Relaxed crystal structures

BaPt2 (Fd-3m), relaxed in r2SCAN:
{"group": "Fd-3m", "origin": 2, "cell": {"a": 7.99}, "sites": [["Ba", "8a", 0.125, 0.125, 0.125], ["Pt", "16d", 0.5, 0.5, 0.5]]}

LaPt2 (Fd-3m), relaxed in r2SCAN:
{"group": "Fd-3m", "origin": 2, "cell": {"a": 7.823}, "sites": [["La", "8a", 0.125, 0.125, 0.125], ["Pt", "16d", 0.5, 0.5, 0.5]]}

SrPt2 (Fd-3m), relaxed in r2SCAN:
{"group": "Fd-3m", "origin": 2, "cell": {"a": 7.821}, "sites": [["Sr", "8a", 0.125, 0.125, 0.125], ["Pt", "16d", 0.5, 0.5, 0.5]]}

Pt2Pb (Fd-3m), relaxed in r2SCAN:
{"group": "Fd-3m", "origin": 2, "cell": {"a": 7.714}, "sites": [["Pb", "8a", 0.125, 0.125, 0.125], ["Pt", "16d", 0.5, 0.5, 0.5]]}

Pt2Tl (Fd-3m), relaxed in r2SCAN:
{"group": "Fd-3m", "origin": 2, "cell": {"a": 7.69}, "sites": [["Tl", "8a", 0.125, 0.125, 0.125], ["Pt", "16d", 0.5, 0.5, 0.5]]}

Pt2Bi (Fd-3m), relaxed in r2SCAN:
{"group": "Fd-3m", "origin": 2, "cell": {"a": 7.73}, "sites": [["Bi", "8a", 0.125, 0.125, 0.125], ["Pt", "16d", 0.5, 0.5, 0.5]]}
